Relaxed structures from a DFT study of B on Si's site in SiO2 (P3221)

They can include metastable forms and reference structures, such as a clean host or a free molecule. Learned potentials proposed many of the starting structures, and made any amorphous part.

A periodic cell (BO96Si47, net moment 1 μB), relaxed in HSE06:
144
Lattice="-12.4556 4.3147 0 -2.4911 -12.9442 0 7.4733 4.3147 10.9336" pbc="T T T"
Si -3.658 -6.408 0.001
Si -11.176 -2.056 0.036
Si -6.166 -2.054 0.009
Si -1.191 -2.042 0.005
Si -8.737 2.262 0
O -4.78 -10.347 0.686
O -12.23 -6.206 0.691
O -7.237 -6.129 0.675
O -2.256 -6.097 0.728
O -9.745 -1.802 0.727
O -4.754 -1.765 0.729
O -12.219 2.53 0.712
O -7.32 2.61 0.696
O -2.293 -11.152 1.071
O -9.72 -6.865 1.106
O -4.747 -6.845 1.106
O -7.245 -2.517 1.114
O -2.258 -2.5 1.122
O -9.748 1.724 1.139
O -4.81 1.886 1.066
O -12.236 -2.523 1.16
Si -3.708 -10.86 1.777
Si -11.146 -6.609 1.813
Si -6.174 -6.578 1.802
Si -8.662 -2.254 1.831
Si -3.681 -2.256 1.829
Si -11.163 2.042 1.835
Si -6.227 2.138 1.793
Si -1.209 -6.569 1.857
O -1.752 0.713 2.429
O -6.655 -7.935 2.519
O -4.165 -3.636 2.5
O 0.782 -3.626 2.535
O -6.688 0.76 2.495
O -11.608 -7.957 2.561
O -1.72 -7.917 2.57
O -9.134 -3.613 2.551
O -3.555 -9.748 2.935
O -11.002 -5.426 2.904
O -6.052 -5.413 2.91
O -8.515 -1.085 2.932
O 1.45 -1.113 2.945
O -6.076 3.274 2.931
O -1.09 -5.41 2.969
O -3.539 -1.132 2.978
Si -10.08 -4.33 3.643
Si -5.096 -4.329 3.619
Si -7.574 0.022 3.624
Si -2.59 0.007 3.605
Si -7.579 -8.617 3.65
Si -2.645 -8.643 3.675
Si -0.134 -4.32 3.662
Si -10.069 4.299 3.664
O -11.046 -3.244 4.34
O -6.02 -3.22 4.333
O -3.609 -7.583 4.417
O -8.445 -7.5 4.417
O -1.053 -3.209 4.38
O -8.512 1.091 4.378
O -3.524 1.066 4.373
O 1.445 1.087 4.365
O -1.543 -0.637 4.648
O -4.161 -5.035 4.722
O -6.604 -0.685 4.706
O -4.146 3.586 4.727
O -1.695 -9.346 4.772
O -9.146 -5.008 4.771
O 0.813 -5.026 4.756
O -9.141 3.607 4.786
Si -6.168 -2.054 5.432
Si -1.09 -1.975 5.412
Si -3.705 -6.375 5.489
Si 1.29 -6.396 5.453
Si -8.63 -6.339 5.521
Si -3.655 2.246 5.463
Si 1.301 2.244 5.48
Si -8.625 2.254 5.487
O -2.254 -6.127 6.141
O -9.735 -1.822 6.138
O 0.356 -1.746 6.078
O -4.747 -1.803 6.165
O -7.189 2.529 6.16
O -2.23 2.522 6.159
O 2.725 2.524 6.179
O -7.249 -6.026 6.292
O -7.243 -2.502 6.54
O 0.232 -6.843 6.583
O 2.795 -2.519 6.637
O -2.152 -2.301 6.578
O -4.71 1.797 6.597
O 0.244 1.777 6.608
O -7.236 6.123 6.6
O -4.758 -6.738 6.653
Si -3.605 -2.163 7.231
Si -1.197 -6.568 7.274
Si -8.663 -2.257 7.259
Si 1.34 -2.231 7.263
Si -6.137 2.067 7.293
Si -1.183 2.065 7.297
Si 3.795 2.074 7.299
Si -6.163 -6.492 7.403
O -4.028 -3.663 7.791
O 0.782 -3.582 7.932
O -1.672 -7.919 8.006
O 3.314 -7.921 7.995
O -6.629 0.705 7.993
O -1.693 0.718 8.019
O 3.318 0.709 8.007
O -4.138 5.048 8.052
O 3.917 -5.389 8.345
O -1.077 -5.384 8.363
O -3.558 -1.086 8.422
O 1.428 -1.078 8.386
O -6.009 3.23 8.401
O -1.057 3.232 8.401
O 3.923 3.237 8.409
O -6.055 -5.382 8.563
Si 2.376 -8.609 9.113
Si -0.135 -4.281 9.059
Si -7.544 -0.049 9.086
Si -2.623 0.021 9.137
Si 2.389 -0.008 9.111
Si -5.091 4.33 9.135
Si -0.117 4.327 9.116
B -5.468 -4.613 9.528
O 1.439 -7.507 9.823
O -6.061 -3.423 9.847
O -1.079 -3.187 9.77
O -3.575 1.107 9.846
O -6.048 5.422 9.832
O -1.053 5.426 9.825
O 4.008 -3.295 9.881
O 1.469 1.083 9.854
O -6.58 -0.854 10.093
O 0.818 -4.969 10.16
O 3.333 -0.756 10.181
O -1.692 -0.681 10.249
O 0.818 3.613 10.219
O 5.802 3.634 10.227
O -4.396 -5.047 10.267
O -4.185 3.625 10.268
Si 1.279 -6.32 10.904
Si -6.158 -2.192 10.886
Si -1.198 -2.06 10.919

A periodic cell (BO96Si47, charge -1), relaxed in HSE06:
144
Lattice="-12.4556 4.3147 0 -2.4911 -12.9442 0 7.4733 4.3147 10.9336" pbc="T T T"
Si -6.194 -10.696 0.022
Si -3.669 -6.399 0
O -4.768 -10.476 0.733
O -12.239 -6.152 0.725
O -7.23 -6.118 0.684
O -2.256 -6.106 0.711
O -9.723 -1.805 0.711
O -4.763 -1.745 0.702
O -7.294 2.582 0.689
O -12.267 2.545 0.755
O -2.261 -11.253 1.016
O -9.716 -6.826 1.127
O -4.744 -6.843 1.116
O -12.216 -2.505 1.1
O -7.233 -2.521 1.11
O -2.288 -2.528 1.084
O -9.755 1.84 1.056
O -4.803 1.838 1.125
Si -3.632 -10.941 1.786
Si -11.15 -6.578 1.819
Si -6.173 -6.576 1.809
Si -1.175 -6.554 1.818
Si -8.651 -2.258 1.826
Si -3.695 -2.244 1.803
Si -11.146 2.085 1.811
Si -6.238 2.122 1.809
O -6.659 -7.936 2.518
O -9.122 -3.622 2.54
O -4.196 -3.612 2.485
O 0.844 -3.592 2.547
O -6.696 0.755 2.536
O -11.593 -7.929 2.575
O -1.642 -7.905 2.552
O -1.626 0.668 2.558
O -3.46 -9.76 2.878
O -11.005 -5.407 2.927
O -6.047 -5.417 2.921
O -1.042 -5.379 2.91
O -8.51 -1.1 2.938
O -3.535 -1.103 2.928
O 1.459 -1.089 2.943
O -6.084 3.274 2.937
Si -2.582 -8.643 3.633
Si -10.069 -4.316 3.647
Si -5.092 -4.324 3.621
Si -0.112 -4.289 3.641
Si -7.59 -8.611 3.65
Si -7.573 -0.001 3.655
Si -2.594 -0.015 3.652
Si -10.056 4.311 3.661
O -11.013 -3.205 4.333
O -3.54 1.095 4.331
O -3.547 -7.576 4.357
O -8.451 -7.486 4.41
O -6.019 -3.236 4.353
O -1.069 -3.212 4.357
O -8.523 1.06 4.408
O 1.449 1.08 4.381
O -4.117 -5.035 4.684
O -6.605 -0.714 4.732
O -4.157 3.599 4.731
O -1.65 -9.337 4.753
O -9.146 -4.996 4.781
O 0.8 -5.007 4.76
O -1.714 -0.719 4.802
O -9.127 3.6 4.772
Si -3.681 -6.385 5.449
Si -3.675 2.245 5.449
Si 1.288 -6.373 5.457
Si -8.614 -6.327 5.524
Si -6.163 -2.083 5.474
Si -1.247 -2.092 5.509
Si -8.663 2.241 5.495
Si 1.311 2.251 5.479
O -2.249 -6.123 6.146
O -4.773 -1.85 6.235
O -9.76 -1.776 6.175
O 0.183 -1.817 6.206
O -7.248 2.509 6.212
O -2.253 2.507 6.158
O 2.734 2.513 6.183
O -7.234 -6.003 6.272
O -7.293 -2.536 6.526
O 0.222 -6.861 6.563
O -4.764 -6.797 6.553
O -2.307 -2.587 6.608
O 2.7 -2.51 6.594
O -4.746 1.786 6.562
O 0.236 1.809 6.598
O -7.223 6.125 6.603
Si -1.198 -6.584 7.275
Si -8.68 -2.251 7.276
Si 1.277 -2.257 7.301
Si -6.146 2.068 7.305
Si -1.197 2.061 7.293
Si 3.805 2.056 7.299
Si -6.111 -6.43 7.383
Si -3.732 -2.372 7.378
O -1.686 -7.947 7.978
O 3.261 -7.907 8.001
O 0.827 -3.623 8.017
O -6.612 0.718 8.042
O -1.678 0.695 7.995
O 3.321 0.686 7.996
O -4.121 5.105 8.028
O -4.191 -3.702 8.087
O -1.033 -5.436 8.394
O 3.942 -5.392 8.364
O -3.543 -1.129 8.413
O 1.417 -1.084 8.401
O -1.083 3.227 8.401
O 3.913 3.211 8.418
O -5.975 3.257 8.377
O -5.905 -5.329 8.492
Si 2.352 -8.622 9.122
B -5.049 -4.314 9.115
Si -0.116 -4.331 9.117
Si -7.545 -0.037 9.122
Si -2.615 -0.024 9.101
Si 2.381 -0.007 9.109
Si -0.148 4.34 9.105
Si -5.047 4.361 9.103
O -5.917 -3.304 9.729
O 1.395 -7.548 9.846
O -1.055 -3.233 9.822
O -3.536 1.093 9.815
O 1.464 1.103 9.827
O -6.02 5.417 9.834
O -1.057 5.458 9.798
O 3.966 -3.266 9.854
O 0.832 -5.015 10.229
O -4.197 -4.92 10.151
O -6.627 -0.794 10.193
O -1.662 -0.702 10.217
O 3.314 -0.736 10.202
O -4.129 3.627 10.212
O 0.787 3.62 10.211
O 5.786 3.627 10.226
Si -6.12 -2.202 10.838
Si -1.243 6.688 10.849
Si -1.191 -2.067 10.926
Si -3.666 2.259 10.92
Si 1.297 2.274 10.924
Si 6.278 2.268 10.932

A periodic cell (BO96Si47, net moment 1 μB), relaxed in DD-r2SCAN (41.7% exact exchange):
144
Lattice="-12.2604 4.2471 0 -2.4521 -12.7414 0 7.3562 4.2471 10.7833" pbc="T T T"
Si -3.595 -6.283 0.002
Si -10.99 -2.007 0.033
Si -6.061 -1.998 0.008
Si -1.166 -1.991 0.006
O -4.656 -10.201 0.642
O -11.991 -6.105 0.641
O -7.079 -6.034 0.63
O -7.163 2.568 0.649
O -2.175 -6.007 0.675
O -9.546 -1.778 0.673
O -4.634 -1.739 0.678
O -11.987 2.492 0.664
O -2.206 -10.99 1.108
O -9.523 -6.763 1.132
O -4.627 -6.742 1.135
O -7.084 -2.482 1.139
O -4.691 1.851 1.094
O -11.999 -2.485 1.182
O -2.178 -2.463 1.151
O -9.554 1.701 1.154
Si -3.636 -10.722 1.761
Si -10.962 -6.531 1.788
Si -6.067 -6.501 1.78
Si -1.181 -6.49 1.83
Si -8.516 -2.245 1.805
Si -3.616 -2.243 1.806
Si -10.981 1.985 1.808
Si -6.122 2.08 1.77
O -6.577 -7.857 2.449
O -4.128 -3.619 2.431
O -6.611 0.704 2.426
O -1.741 0.652 2.373
O -11.461 -7.88 2.483
O -1.718 -7.838 2.493
O -9.018 -3.604 2.476
O 0.743 -3.617 2.455
O -3.531 -9.638 2.934
O -10.861 -5.387 2.906
O -5.987 -5.372 2.912
O -8.412 -1.112 2.93
O 1.392 -1.142 2.946
O -6.012 3.181 2.931
O -1.106 -5.365 2.964
O -3.517 -1.151 2.973
Si -7.495 -8.479 3.603
Si -2.635 -8.509 3.623
Si -9.957 -4.262 3.593
Si -5.051 -4.26 3.571
Si -0.166 -4.25 3.607
Si -7.489 0.02 3.576
Si -2.589 0.008 3.562
Si -9.947 4.228 3.613
O -10.909 -3.148 4.236
O -5.964 -3.129 4.233
O -3.579 -7.42 4.317
O -8.349 -7.332 4.309
O -1.064 -3.109 4.271
O -8.415 1.114 4.279
O -3.513 1.102 4.263
O 1.387 1.106 4.265
O -1.574 -0.584 4.65
O -1.697 -9.159 4.745
O -9.038 -4.881 4.75
O -4.127 -4.908 4.702
O 0.767 -4.902 4.729
O -6.531 -0.633 4.685
O -4.117 3.582 4.714
O -9.026 3.594 4.757
Si -1.076 -1.927 5.346
Si -3.64 -6.251 5.416
Si 1.274 -6.272 5.374
Si -8.491 -6.213 5.445
Si -6.066 -2.003 5.361
Si -8.489 2.241 5.411
Si -3.597 2.235 5.389
Si 1.285 2.227 5.403
O -2.181 -6.027 6.026
O -9.544 -1.794 6.012
O -4.631 -1.79 6.047
O 0.376 -1.719 5.972
O -7.043 2.488 6.041
O -2.159 2.478 6.039
O 2.721 2.48 6.056
O -7.093 -5.924 6.168
O 0.267 -6.741 6.526
O -7.092 -2.469 6.491
O -2.083 -2.303 6.53
O -4.6 1.761 6.542
O -7.082 6.023 6.549
O -4.643 -6.642 6.598
O 2.781 -2.481 6.576
O 0.277 1.743 6.551
Si -3.543 -2.17 7.14
Si -1.171 -6.493 7.175
Si -8.527 -2.252 7.157
Si 1.32 -2.223 7.166
Si -6.039 2.007 7.192
Si -1.162 2.002 7.197
Si 3.74 2.011 7.198
Si -6.059 -6.409 7.302
O -3.979 -3.67 7.669
O 3.224 -7.849 7.84
O 0.744 -3.575 7.787
O -6.559 0.644 7.84
O -1.679 -7.845 7.853
O 3.236 0.646 7.854
O -1.699 0.654 7.868
O -4.107 4.932 7.902
O -1.084 -5.35 8.294
O 3.817 -5.356 8.271
O -3.528 -1.127 8.344
O 1.372 -1.11 8.314
O -5.949 3.133 8.324
O -1.073 3.131 8.326
O 3.823 3.136 8.335
O -5.988 -5.338 8.482
Si -0.159 -4.221 8.938
Si 2.302 -8.482 8.986
Si -7.467 -0.05 8.96
Si -2.614 0.009 9.011
Si 2.316 -0.009 8.986
Si -5.045 4.258 9.008
Si -0.151 4.254 8.99
B -5.409 -4.527 9.404
O 1.383 -7.356 9.65
O -1.09 -3.105 9.604
O -1.073 5.378 9.647
O -5.997 -3.333 9.676
O 3.902 -3.196 9.695
O -3.551 1.117 9.675
O 1.41 1.112 9.672
O -5.986 5.368 9.666
O -6.517 -0.796 10.005
O 0.785 -4.851 10.063
O 3.246 -0.694 10.091
O -1.69 -0.637 10.145
O 0.775 3.601 10.12
O 5.682 3.614 10.12
O -4.344 -4.925 10.158
O -4.142 3.602 10.157
Si -6.053 -2.137 10.74
Si 1.271 -6.205 10.758
Si -1.168 -2.012 10.772
Si -1.235 6.496 10.778

A periodic cell (BO96Si47, charge -1), relaxed in DD-r2SCAN (41.7% exact exchange):
144
Lattice="-12.2604 4.2471 0 -2.4521 -12.7414 0 7.3562 4.2471 10.7833" pbc="T T T"
Si -6.084 -10.503 0.019
Si -3.598 -6.274 0
Si -1.166 -1.988 0.001
O -7.069 -6.018 0.639
O -7.129 2.544 0.639
O -4.644 -10.309 0.678
O -11.994 -6.052 0.672
O -2.17 -6.01 0.66
O -9.52 -1.773 0.66
O -4.637 -1.723 0.651
O -12.024 2.511 0.701
O -2.174 -11.084 1.043
O -9.513 -6.725 1.149
O -4.621 -6.735 1.141
O -11.973 -2.467 1.125
O -7.07 -2.483 1.134
O -2.2 -2.487 1.119
O -9.551 1.814 1.081
O -4.679 1.807 1.147
Si -3.564 -10.796 1.76
Si -10.961 -6.501 1.792
Si -6.063 -6.496 1.786
Si -1.142 -6.478 1.793
Si -8.503 -2.245 1.8
Si -3.625 -2.235 1.781
Si -10.959 2.029 1.786
Si -6.126 2.065 1.782
O -6.578 -7.855 2.446
O -4.153 -3.602 2.412
O -11.438 -7.855 2.494
O -1.64 -7.831 2.472
O -9.006 -3.606 2.466
O 0.803 -3.581 2.467
O -1.633 0.61 2.479
O -6.611 0.698 2.459
O -3.434 -9.654 2.881
O -10.857 -5.369 2.927
O -5.979 -5.375 2.923
O -1.054 -5.343 2.913
O -8.403 -1.124 2.937
O -3.516 -1.131 2.932
O 1.409 -1.119 2.947
O -6.015 3.182 2.934
Si -7.498 -8.476 3.601
Si -2.57 -8.51 3.582
Si -5.041 -4.255 3.573
Si -9.94 -4.25 3.597
Si -0.138 -4.225 3.59
Si -7.482 0.001 3.604
Si -2.585 -0.018 3.601
Si -9.928 4.243 3.61
O -10.873 -3.119 4.235
O -5.953 -3.138 4.249
O -3.511 1.116 4.236
O -3.518 -7.413 4.255
O -8.346 -7.327 4.31
O -1.079 -3.123 4.26
O -8.417 1.093 4.301
O 1.399 1.11 4.275
O -1.65 -9.145 4.729
O -4.08 -4.909 4.666
O 0.768 -4.887 4.731
O -6.528 -0.656 4.71
O -4.115 3.585 4.708
O -9.026 -4.872 4.753
O -1.708 -0.667 4.771
O -9.01 3.594 4.75
Si -3.61 -6.262 5.376
Si 1.28 -6.252 5.38
Si -8.466 -6.202 5.448
Si -6.052 -2.026 5.399
Si -1.212 -2.037 5.432
Si -8.512 2.233 5.418
Si -3.602 2.232 5.377
Si 1.303 2.24 5.402
O -2.165 -6.027 6.023
O -9.555 -1.754 6.045
O -2.166 2.468 6.035
O -7.069 -5.903 6.146
O -4.645 -1.822 6.108
O 0.233 -1.785 6.078
O -7.081 2.472 6.082
O 2.74 2.475 6.057
O 0.268 -6.751 6.514
O -4.636 -6.698 6.507
O -7.126 -2.498 6.481
O 2.71 -2.473 6.544
O -4.619 1.756 6.516
O 0.282 1.775 6.545
O -2.218 -2.546 6.558
O -7.062 6.03 6.552
Si -1.166 -6.503 7.176
Si -8.532 -2.245 7.175
Si 1.273 -2.247 7.199
Si -6.037 2.01 7.205
Si -1.163 2.004 7.193
Si 3.757 2 7.197
Si -6.003 -6.352 7.284
Si -3.659 -2.357 7.275
O -1.681 -7.864 7.833
O 3.184 -7.834 7.848
O -1.671 0.64 7.849
O 3.245 0.632 7.846
O -4.146 -3.69 7.935
O 0.79 -3.613 7.862
O -6.538 0.659 7.886
O -4.087 4.985 7.878
O -1.047 -5.39 8.319
O 3.844 -5.355 8.292
O -3.513 -1.151 8.338
O 1.37 -1.113 8.326
O -1.089 3.135 8.323
O 3.82 3.117 8.341
O -5.911 3.161 8.306
O -5.839 -5.289 8.421
Si 2.283 -8.488 8.995
Si -0.143 -4.261 8.99
B -4.994 -4.246 8.988
Si -7.46 -0.04 8.996
Si -2.601 -0.021 8.978
Si 2.315 -0.007 8.983
Si -5.001 4.293 8.979
Si -0.171 4.272 8.98
O -5.85 -3.209 9.549
O -1.061 -3.133 9.644
O -3.508 1.121 9.639
O -1.067 5.411 9.623
O 1.344 -7.383 9.666
O 3.874 -3.172 9.678
O 1.41 1.125 9.65
O -5.96 5.375 9.661
O -4.151 -4.797 10.05
O 0.793 -4.889 10.127
O -6.551 -0.743 10.094
O 3.24 -0.677 10.104
O -1.661 -0.644 10.12
O -4.09 3.617 10.113
O 0.754 3.607 10.111
O 5.662 3.615 10.128
Si -6.012 -2.146 10.687
Si -1.21 6.606 10.7
Si -1.158 -2.009 10.777
Si -3.595 2.249 10.769
Si 1.289 2.26 10.773

A periodic cell (BO96Si47, net moment 1 μB), relaxed in r2SCAN:
144
Lattice="-12.2978 4.2601 0 -2.4596 -12.7802 0 7.3787 4.2601 10.8319" pbc="T T T"
Si -3.601 -6.287 0.003
Si -11.014 -2.003 0.03
Si -6.075 -1.993 0.006
Si -1.171 -1.988 0.008
O -4.64 -10.23 0.622
O -11.998 -6.107 0.622
O -7.07 -6.043 0.613
O -12.006 2.513 0.648
O -7.157 2.586 0.625
O -2.151 -6.014 0.651
O -9.547 -1.77 0.654
O -4.622 -1.734 0.658
O -2.182 -11.035 1.146
O -4.677 1.845 1.125
O -9.522 -6.789 1.163
O -4.611 -6.771 1.168
O -12.007 -2.504 1.205
O -7.078 -2.502 1.165
O -2.163 -2.486 1.181
O -9.561 1.716 1.164
Si -3.64 -10.768 1.773
Si -10.989 -6.559 1.798
Si -6.078 -6.534 1.791
Si -1.175 -6.52 1.834
Si -8.535 -2.264 1.813
Si -3.625 -2.261 1.816
Si -11.011 1.986 1.811
Si -6.136 2.075 1.777
O -6.6 -7.915 2.437
O -4.153 -3.657 2.423
O 0.747 -3.655 2.44
O -1.75 0.625 2.367
O -6.635 0.676 2.415
O -11.499 -7.935 2.467
O -1.727 -7.891 2.475
O -9.051 -3.646 2.461
O -10.918 -5.423 2.948
O -3.566 -9.684 2.97
O -6.028 -5.413 2.954
O -1.127 -5.398 2.995
O -3.552 -1.171 3.01
O 1.373 -1.163 2.981
O -8.455 -1.138 2.97
O -6.055 3.171 2.966
Si -7.532 -8.505 3.619
Si -2.652 -8.533 3.636
Si -10 -4.274 3.61
Si -5.082 -4.275 3.592
Si -0.174 -4.261 3.619
Si -7.52 0.016 3.596
Si -2.612 0.008 3.582
Si -9.987 4.241 3.626
O -10.962 -3.136 4.232
O -6.015 -3.127 4.233
O -3.608 -7.419 4.31
O -8.402 -7.334 4.299
O -1.088 -3.099 4.265
O -8.462 1.131 4.279
O -3.552 1.126 4.259
O 1.371 1.13 4.257
O -6.548 -0.61 4.732
O -1.592 -0.558 4.702
O -1.702 -9.156 4.786
O -9.07 -4.864 4.795
O -4.144 -4.889 4.751
O 0.769 -4.885 4.771
O -9.056 3.632 4.798
O -4.139 3.624 4.764
Si -3.642 -6.258 5.441
Si 1.286 -6.277 5.398
Si -6.083 -2.007 5.39
Si -1.076 -1.926 5.374
Si 1.297 2.246 5.423
Si -8.51 2.258 5.435
Si -3.606 2.253 5.415
Si -8.51 -6.221 5.467
O -2.158 -6.033 6.032
O -9.544 -1.786 6.017
O 0.401 -1.716 5.98
O -7.039 2.506 6.047
O -2.141 2.496 6.044
O -4.616 -1.809 6.055
O 2.758 2.497 6.057
O -7.084 -5.933 6.166
O 0.297 -6.769 6.578
O -4.627 -6.68 6.648
O -7.089 -2.488 6.552
O 2.813 -2.498 6.627
O -2.061 -2.328 6.589
O 0.305 1.739 6.598
O -4.59 1.754 6.596
O -7.075 6.031 6.602
Si -1.167 -6.523 7.208
Si -8.551 -2.269 7.194
Si -3.545 -2.207 7.188
Si 1.327 -2.241 7.199
Si -6.054 2.001 7.225
Si -1.158 1.997 7.227
Si 3.758 2.005 7.228
Si -6.069 -6.437 7.331
O -4.015 -3.707 7.697
O 0.741 -3.617 7.8
O -1.685 -7.902 7.861
O 3.224 -7.905 7.853
O -6.587 0.616 7.852
O -1.705 0.624 7.876
O 3.241 0.616 7.863
O -4.127 4.926 7.916
O 3.801 -5.393 8.338
O -1.107 -5.39 8.36
O -3.557 -1.155 8.406
O 1.354 -1.135 8.376
O -5.99 3.124 8.385
O -1.097 3.119 8.386
O 3.807 3.124 8.394
O -6.024 -5.362 8.529
Si 2.291 -8.51 9.026
Si -0.17 -4.236 8.982
Si -7.507 -0.049 9.003
Si 2.309 -0.008 9.026
Si -5.073 4.272 9.049
Si -0.162 4.266 9.027
Si -2.629 0.006 9.05
B -5.427 -4.521 9.432
O -1.114 -3.099 9.629
O 1.358 -7.361 9.668
O -6.038 -3.323 9.702
O 3.884 -3.18 9.712
O -3.578 1.138 9.694
O 1.389 1.139 9.685
O -6.031 5.4 9.689
O -1.099 5.414 9.659
O 0.787 -4.836 10.135
O -6.546 -0.765 10.081
O -4.342 -4.9 10.194
O 3.248 -0.661 10.165
O -1.693 -0.611 10.212
O -4.156 3.642 10.223
O 0.772 3.645 10.19
O 5.686 3.651 10.19
Si 1.282 -6.216 10.807
Si -6.065 -2.13 10.793
Si -1.162 -2.007 10.823
Si -1.23 6.535 10.812

A periodic cell (BO96Si47, charge -1), relaxed in r2SCAN:
144
Lattice="-12.2978 4.2601 0 -2.4596 -12.7802 0 7.3787 4.2601 10.8319" pbc="T T T"
Si -6.094 -10.524 0.015
Si -3.602 -6.28 0
Si -1.164 -1.983 0.004
O -12.001 -6.054 0.649
O -7.063 -6.026 0.624
O -2.145 -6.02 0.636
O -9.52 -1.765 0.639
O -4.621 -1.725 0.632
O -7.122 2.564 0.617
O -4.629 -10.328 0.655
O -12.029 2.53 0.676
O -2.151 -11.127 1.075
O -9.55 1.808 1.111
O -9.515 -6.758 1.176
O -4.605 -6.762 1.172
O -11.979 -2.487 1.157
O -7.064 -2.501 1.163
O -2.174 -2.501 1.157
O -4.665 1.799 1.17
Si -3.57 -10.838 1.77
Si -10.989 -6.533 1.797
Si -6.073 -6.526 1.799
Si -1.138 -6.512 1.8
Si -8.523 -2.262 1.808
Si -3.629 -2.253 1.794
Si -10.986 2.023 1.793
Si -6.137 2.059 1.786
O -6.597 -7.908 2.438
O -4.167 -3.643 2.406
O -6.634 0.669 2.443
O -11.482 -7.911 2.475
O -1.651 -7.889 2.455
O -9.041 -3.646 2.452
O -11.501 0.636 2.451
O -1.647 0.582 2.466
O -3.473 -9.702 2.922
O -10.912 -5.409 2.964
O -6.018 -5.409 2.965
O -1.082 -5.383 2.952
O -3.556 -1.151 2.972
O -8.452 -1.146 2.974
O 1.387 -1.145 2.985
O -6.05 3.17 2.968
Si -7.531 -8.503 3.618
Si -2.592 -8.535 3.598
Si -9.984 -4.264 3.612
Si -5.069 -4.266 3.595
Si -0.151 -4.24 3.605
Si -7.518 0.003 3.618
Si -2.607 -0.017 3.619
Si -9.973 4.256 3.622
O -3.55 -7.412 4.249
O -10.932 -3.113 4.23
O -5.997 -3.125 4.246
O -3.544 1.141 4.235
O -8.398 -7.33 4.3
O -1.104 -3.116 4.256
O -8.467 1.12 4.291
O 1.378 1.135 4.264
O -4.101 -4.891 4.721
O -1.661 -9.142 4.774
O -9.059 -4.857 4.797
O 0.769 -4.874 4.773
O -6.553 -0.624 4.755
O -1.72 -0.641 4.815
O -9.045 3.639 4.794
O -4.134 3.627 4.76
Si -3.615 -6.27 5.404
Si 1.292 -6.262 5.403
Si -6.063 -2.017 5.425
Si -8.532 2.254 5.438
Si -3.607 2.251 5.405
Si 1.312 2.257 5.423
Si -8.486 -6.212 5.469
Si -1.209 -2.033 5.457
O -2.144 -6.035 6.03
O -9.552 -1.754 6.044
O -2.145 2.487 6.043
O -7.062 -5.912 6.146
O -4.627 -1.814 6.109
O 0.262 -1.779 6.08
O -7.074 2.493 6.08
O 2.776 2.492 6.057
O -7.114 -2.512 6.541
O 0.299 -6.779 6.568
O -4.622 -6.737 6.562
O -2.196 -2.565 6.611
O 2.749 -2.49 6.595
O -4.605 1.75 6.573
O 0.311 1.767 6.594
O -7.057 6.037 6.603
Si -1.161 -6.532 7.21
Si -8.551 -2.264 7.208
Si 1.285 -2.264 7.229
Si -6.053 2.004 7.236
Si -1.157 1.998 7.227
Si 3.774 1.996 7.227
Si -6.017 -6.384 7.318
Si -3.664 -2.375 7.307
O -1.685 -7.916 7.849
O 3.194 -7.893 7.857
O -4.169 -3.73 7.947
O 0.789 -3.655 7.87
O -6.571 0.628 7.891
O -1.677 0.612 7.863
O 3.249 0.606 7.858
O -4.113 4.972 7.889
O -1.073 -5.423 8.381
O 3.823 -5.392 8.355
O -3.545 -1.171 8.4
O 1.354 -1.138 8.388
O -5.959 3.148 8.37
O -1.107 3.124 8.385
O 3.808 3.109 8.398
O -5.88 -5.325 8.485
Si 2.279 -8.515 9.032
B -5.025 -4.26 9.028
Si -0.154 -4.271 9.029
Si -7.502 -0.041 9.035
Si -2.619 -0.021 9.02
Si 2.311 -0.007 9.024
Si -5.035 4.305 9.021
Si -0.178 4.284 9.023
O -5.891 -3.2 9.566
O -1.092 5.443 9.645
O 1.329 -7.384 9.68
O 3.86 -3.159 9.695
O -1.083 -3.12 9.663
O -3.54 1.144 9.659
O 1.389 1.147 9.669
O -6.009 5.407 9.685
O -4.172 -4.784 10.115
O 0.793 -4.872 10.195
O -6.581 -0.717 10.163
O -1.67 -0.615 10.192
O 3.247 -0.645 10.175
O 0.757 3.648 10.183
O -4.111 3.657 10.184
O 5.672 3.654 10.197
Si -6.025 -2.141 10.733
Si -1.209 6.637 10.749
Si -1.153 -2.004 10.827
Si -3.6 2.267 10.818
Si 1.301 2.276 10.823
